Relaxed surfaces of CaHf2P3 (P-3m1)

Miller indices refer to the conventional cell with roughly a = 3.8 Å, c = 9.6 Å. A slab's termination, or an adsorbate's site, needn't be the most stable one. Unless it was free, the lattice is the bulk crystal's, which may come from another functional.

A (10-12) slab (3 Ca, 6 Hf and 9 P atoms), relaxed in RPBE:
18
Lattice="3.8084 0 0 0 11.742 0 0 0 20.756" pbc="T T F"
P 1.904 5.799 7.433
Ca 0 8.036 7.498
P 1.904 2.182 7.646
P 1.904 10.268 7.589
Hf 0 0.325 7.913
Hf 0 4.054 7.893
P 0 8.36 10.341
Hf 1.904 10.227 10.315
P 0 0.313 10.378
Hf 1.904 2.14 10.441
P 0 4.007 10.415
Ca 1.904 6.184 10.378
Hf 0 0.3 12.843
Hf 0 8.313 12.863
P 1.904 10.185 13.11
P 1.904 2.099 13.167
Ca 0 4.331 13.258
P 1.904 6.568 13.323

A (10-12) slab with N added as an adsorbate (6 Ca, 12 Hf, 1 N and 18 P atoms), relaxed in RPBE with the first 24 atoms held:
37
Lattice="7.6168 0 0 0 11.742 0 0 0 20.756" pbc="T T F"
P 1.904 5.799 6.183
P 5.713 5.799 6.183
Ca 0 8.036 6.248
Ca 3.808 8.036 6.248
P 1.904 10.268 6.339
P 5.713 10.268 6.339
P 1.904 2.182 6.396
P 5.713 2.182 6.396
Hf 0 4.054 6.643
Hf 3.808 4.054 6.643
Hf 0 0.325 6.663
Hf 3.808 0.325 6.663
P 0 0.313 9.128
P 3.808 0.313 9.128
Ca 1.904 6.184 9.128
Ca 5.713 6.184 9.128
P 0 8.36 9.091
P 3.808 8.36 9.091
Hf 1.904 10.227 9.065
Hf 5.713 10.227 9.065
Hf 1.904 2.14 9.191
Hf 5.713 2.14 9.191
P 0 4.007 9.165
P 3.808 4.007 9.165
Hf 3.887 0.364 11.589
Hf 3.872 8.224 11.607
Hf 0.025 0.182 11.67
Hf 0.016 8.355 11.701
P 5.578 10.164 11.736
P 1.9 2.057 11.92
P 5.757 2.113 11.923
P 2.091 10.183 11.863
Ca 0.023 4.319 12.032
Ca 3.821 4.309 12.023
P 5.739 6.528 12.101
P 1.907 6.567 12.108
N 0.581 10.163 12.732

A (10-12) slab with N added as an adsorbate (6 Ca, 12 Hf, 1 N and 18 P atoms), relaxed in RPBE with the first 24 atoms held:
37
Lattice="7.6168 0 0 0 11.742 0 0 0 20.756" pbc="T T F"
P 1.904 5.799 6.183
P 5.713 5.799 6.183
Ca 0 8.036 6.248
Ca 3.808 8.036 6.248
P 1.904 10.268 6.339
P 5.713 10.268 6.339
P 1.904 2.182 6.396
P 5.713 2.182 6.396
Hf 0 4.054 6.643
Hf 3.808 4.054 6.643
Hf 0 0.325 6.663
Hf 3.808 0.325 6.663
P 0 0.313 9.128
P 3.808 0.313 9.128
Ca 1.904 6.184 9.128
Ca 5.713 6.184 9.128
P 0 8.36 9.091
P 3.808 8.36 9.091
Hf 1.904 10.227 9.065
Hf 5.713 10.227 9.065
Hf 1.904 2.14 9.191
Hf 5.713 2.14 9.191
P 0 4.007 9.165
P 3.808 4.007 9.165
Hf 3.914 0.226 11.574
Hf 0.029 8.324 11.614
Hf 3.832 8.317 11.62
Hf 0.02 0.458 11.727
P 5.581 2.169 11.804
P 2.112 2.126 11.924
P 1.919 10.221 11.856
P 5.769 10.173 11.874
Ca 3.86 4.463 12.02
Ca 0.039 4.191 12.123
P 1.924 6.59 12.088
P 5.75 6.593 12.076
N 0.712 1.942 12.921

A (10-12) slab (5 Ca, 10 Hf and 15 P atoms), relaxed in r2SCAN:
30
Lattice="3.7728 0 0 0 11.6263 0 0 0 26.0981" pbc="T T F"
P 1.886 5.758 7.394
Ca 0 7.973 7.548
P 1.886 2.138 7.622
P 1.886 10.164 7.691
Hf 0 4.02 7.798
Hf 0 0.311 7.971
P 0 3.988 10.276
Ca 1.886 6.155 10.305
P 0 0.307 10.44
Hf 1.886 2.134 10.386
P 0 8.269 10.408
Hf 1.886 10.078 10.408
Hf 0 0.308 13.044
P 1.886 2.149 12.973
Ca 0 4.281 13.049
P 1.886 10.094 13.049
P 1.886 6.413 13.125
Hf 0 8.253 13.054
P 0 0.292 15.69
Hf 1.886 6.427 15.712
P 0 8.254 15.658
Hf 1.886 10.11 15.69
Ca 1.886 2.407 15.793
P 0 4.574 15.822
Hf 0 8.251 18.127
Hf 0 4.541 18.3
P 1.886 10.023 18.407
Ca 0 0.589 18.55
P 1.886 6.424 18.476
P 1.886 2.803 18.705

A (10-13) slab (10 Ca, 20 Hf and 30 P atoms), relaxed in r2SCAN:
60
Lattice="7.5455 0 0 1.8864 13.7312 0 0 0 26.4606" pbc="T T F"
Ca 7.546 0.506 7.576
P 1.923 2.262 8.032
P 5.622 2.261 8.032
Hf 3.773 3.908 8.668
Hf 7.544 3.919 8.679
P 1.884 5.743 8.681
P 5.661 5.743 8.682
P 1.887 9.307 9.088
P 5.658 9.289 9.104
Hf 3.772 7.508 9.213
Hf 7.547 7.516 9.211
Ca 3.798 11.361 9.736
Ca 7.521 11.361 9.736
P 1.886 13.468 10.215
P 5.659 13.489 10.225
Hf 1.915 1.533 10.616
Hf 5.63 1.533 10.616
P 7.545 3.349 11.082
P 3.773 3.358 11.077
Hf 1.886 5.165 11.384
Hf 5.66 5.164 11.385
P 3.772 6.997 11.649
P 7.546 6.998 11.645
Ca 1.888 9.101 12.025
Ca 5.658 9.096 12.031
P 3.773 11.153 12.536
P 7.546 11.152 12.536
Hf 1.887 12.968 12.843
Hf 5.659 12.967 12.824
P 1.886 1.035 13.23
P 5.659 1.035 13.23
Hf 3.773 2.833 13.618
Hf 7.545 2.834 13.637
P 1.886 4.648 13.925
P 5.659 4.649 13.925
Ca 3.772 6.699 14.435
Ca 7.546 6.705 14.429
P 1.887 8.804 14.812
P 5.658 8.803 14.815
Hf 3.773 10.636 15.076
Hf 7.544 10.637 15.076
P 1.886 12.443 15.384
P 5.659 12.452 15.379
Hf 1.858 0.537 15.844
Hf 5.688 0.537 15.844
P 3.773 2.333 16.245
P 7.546 2.312 16.235
Ca 1.861 4.44 16.724
Ca 5.684 4.44 16.725
Hf 1.887 8.293 17.248
Hf 5.658 8.285 17.25
P 3.772 6.494 17.373
P 7.546 6.512 17.357
P 3.775 10.057 17.779
P 7.543 10.057 17.779
Hf 1.886 11.893 17.793
Hf 5.66 11.882 17.782
P 3.736 13.539 18.428
P 7.582 13.539 18.429
Ca 3.773 1.563 18.885

A (10-13) slab (5 Ca, 10 Hf and 15 P atoms), relaxed in r2SCAN with the first 11 atoms held:
30
Lattice="3.7728 0 0 1.8864 13.7312 0 0 0 25.9087" pbc="T T F"
P 3.773 3.367 10.942
Hf 1.886 5.195 11.25
P 3.773 6.999 11.534
Ca 1.886 9.067 12.086
P 3.773 11.134 12.638
Hf 1.886 12.938 12.922
P 1.886 1.035 13.23
Hf 3.773 2.862 13.538
P 1.886 4.667 13.822
Ca 3.773 6.734 14.374
P 1.886 8.801 14.926
Ca 3.773 0.376 7.587
P 1.886 2.263 7.929
Hf 3.773 3.951 8.553
P 1.886 5.768 8.551
Hf 3.773 7.531 9.118
P 1.886 9.316 9.101
Ca 3.773 11.327 9.802
P 1.886 13.465 10.274
Hf 1.886 1.555 10.613
Hf 3.773 10.624 15.162
P 1.886 12.461 15.455
Hf 1.886 0.607 15.904
P 3.773 2.362 16.149
Ca 1.886 4.415 16.76
P 3.773 6.515 17.346
Hf 1.886 8.29 17.345
P 3.773 10.099 17.852
Hf 1.886 12.019 17.893
P 3.773 13.647 18.372

A (10-14) slab (6 Ca, 12 Hf and 18 P atoms), relaxed in r2SCAN:
36
Lattice="3.7728 0 0 0 16.2257 0 0 0 26.8987" pbc="T T F"
P 0 15.684 7.622
Hf 1.886 0.98 8.368
P 0 2.844 8.67
Ca 0 11.356 8.656
Hf 1.886 4.519 9.407
P 1.886 13.07 9.426
P 0 6.312 9.522
Hf 0 14.747 10.022
Ca 1.886 8.256 10.414
P 1.886 0.224 10.739
P 0 10.327 11.221
Hf 0 1.946 11.287
P 1.886 3.719 11.768
Hf 1.886 12.069 11.905
Ca 0 5.735 12.405
P 0 13.817 12.523
P 1.886 7.698 13.171
Hf 1.886 15.539 13.188
P 0 1.068 13.727
Hf 0 9.453 13.71
P 1.886 11.174 14.376
Ca 1.886 3.032 14.493
Hf 0 12.923 14.994
P 0 5.048 15.131
Hf 1.886 6.82 15.612
P 1.886 14.665 15.677
P 0 8.542 16.16
Ca 0 0.51 16.485
Hf 1.886 10.245 16.877
P 1.886 2.454 17.377
Hf 0 4.247 17.491
P 0 11.922 17.473
P 1.886 5.922 18.228
Ca 1.886 13.636 18.243
Hf 0 7.787 18.53
P 1.886 9.308 19.276
